Relaxed structures from a DFT study of N on O's site next to interstitial H in HfO2 (P21/c); on the O site with 3 Hf at a mean 2.08 Å

They can include metastable forms, forms that only their symmetry keeps from distorting, and reference structures, such as a clean host or a free molecule. Many lattices were held, and may come from another functional. Learned potentials proposed many of the starting structures, and made any amorphous part.

A supercell with the defect (1 H, 48 Hf, 1 N and 95 O atoms, charge +1, net moment 1 μB), relaxed in HSE06:
145
Lattice="-4.2489 10.3633 -5.2169 4.2489 10.3633 5.2169 11.0918 -5.1816 -5.2374" pbc="T T T"
Hf 7.64 5.282 -8.89
O 6.141 6.497 -7.941
O 6.631 3.829 -7.71
O 6.68 9.01 -7.737
O 8.473 0.861 -7.031
O 3.354 6.047 -7.024
O 8.463 6.035 -7.034
O 8.478 11.233 -7.038
Hf 5.094 10.141 -6.757
Hf 5.057 4.963 -6.734
Hf 7.3 2.364 -6.295
Hf 7.289 7.548 -6.285
Hf 2.192 7.566 -6.309
O 9.025 8.63 -6.051
O 9.054 -1.733 -6.034
O 3.9 3.456 -6.01
O 9.022 3.459 -6.046
O -1.203 8.642 -6.022
O 3.918 8.638 -6.03
O 10.851 6.432 -5.35
O 10.944 -3.935 -5.345
O 5.736 1.25 -5.329
O 10.857 1.247 -5.348
O 5.729 6.429 -5.324
O 0.627 6.452 -5.334
O 0.62 11.647 -5.322
O 5.732 11.612 -5.341
O 10.847 11.609 -5.343
O 6.214 3.92 -5.108
O 1.104 9.124 -5.112
O 6.221 9.099 -5.117
O 8.051 1.718 -4.423
O 2.933 6.91 -4.415
O 8.045 6.897 -4.424
O 2.923 12.102 -4.417
O 8.031 12.073 -4.434
Hf 9.765 2.811 -4.151
Hf 9.766 7.986 -4.153
Hf 9.73 13.138 -4.152
Hf 9.767 -2.38 -4.146
Hf 4.648 2.802 -4.131
Hf -0.467 7.994 -4.143
Hf 4.65 7.987 -4.137
N -2.249 12.223 -4.051
Hf -0.305 13.236 -4.117
Hf 4.655 13.172 -4.141
Hf 6.877 0.21 -3.698
Hf 12.006 0.24 -3.712
Hf 1.762 5.413 -3.702
Hf 6.869 5.389 -3.692
Hf 11.986 5.397 -3.711
Hf 1.77 10.579 -3.692
Hf 6.865 10.571 -3.696
Hf 11.982 10.576 -3.71
Hf 6.874 15.759 -3.704
H -2.699 12.991 -3.542
O 8.607 -0.877 -3.425
O 3.466 4.305 -3.396
O 8.591 4.312 -3.424
O -1.646 9.526 -3.438
O 3.481 9.5 -3.42
O 8.592 9.491 -3.426
O 3.495 14.694 -3.424
O 8.59 14.667 -3.415
O 5.313 1.331 -2.72
O 10.426 1.334 -2.739
O 0.193 6.52 -2.725
O 5.299 6.511 -2.717
O 10.427 6.517 -2.737
O 0.207 11.723 -2.718
O 5.304 11.696 -2.728
O 10.418 11.693 -2.73
O 5.313 16.887 -2.732
O 5.79 -1.33 -2.503
O 5.781 3.844 -2.503
O 10.899 3.849 -2.517
O 0.671 3.851 -2.511
O 0.659 9.036 -2.503
O 5.785 9.025 -2.503
O 10.904 9.027 -2.512
O 0.712 14.231 -2.5
O 5.792 14.207 -2.503
O 7.625 0.859 -1.814
O 2.491 6.042 -1.799
O 7.614 6.052 -1.809
O 12.741 6.057 -1.826
O 2.499 11.227 -1.803
O 7.615 11.235 -1.816
O 2.515 16.425 -1.804
O 2.481 0.875 -1.739
Hf 4.218 -0.206 -1.52
Hf -0.905 4.982 -1.528
Hf 4.214 4.972 -1.529
Hf 9.336 4.972 -1.538
Hf -0.895 10.15 -1.527
Hf 9.333 10.146 -1.539
Hf 4.221 10.151 -1.528
Hf -0.897 15.336 -1.522
Hf 4.232 15.336 -1.533
Hf 1.299 2.426 -1.167
Hf 6.465 2.373 -1.104
Hf 11.54 2.376 -1.103
Hf 1.328 7.565 -1.085
Hf 6.444 7.562 -1.089
Hf 11.561 7.557 -1.099
Hf 1.334 12.738 -1.075
Hf 6.437 12.735 -1.085
Hf 1.328 17.918 -1.079
O 3.044 3.429 -0.765
O 8.175 3.453 -0.821
O 13.258 3.459 -0.822
O 3.05 8.641 -0.81
O 8.163 8.65 -0.806
O 3.05 13.826 -0.815
O 9.997 6.443 -0.124
O 4.876 6.453 -0.111
O 4.872 11.623 -0.117
O 0.285 3.904 0.12
O 10.47 3.926 0.101
O 5.401 3.968 0.086
O 0.238 9.106 0.109
O 5.358 9.119 0.115
O 10.482 9.105 0.101
O 0.24 14.284 0.111
O 5.353 14.3 0.107
O 0.207 19.435 0.116
O 2.064 6.929 0.805
O 7.191 6.93 0.801
O 12.316 6.888 0.782
O 2.067 12.088 0.8
O 7.171 12.087 0.819
O 2.06 17.276 0.812
Hf 3.794 7.993 1.08
Hf 8.912 8.002 1.078
Hf 3.779 13.176 1.06
Hf 6.039 5.437 1.529
Hf 6.007 10.575 1.531
O 2.672 4.37 1.79
O 2.621 9.503 1.807
O 7.73 9.512 1.816
O 2.617 14.685 1.803
O 4.455 6.533 2.504
O 4.444 11.716 2.486
O 4.923 9.041 2.73
Hf 3.349 10.137 3.689
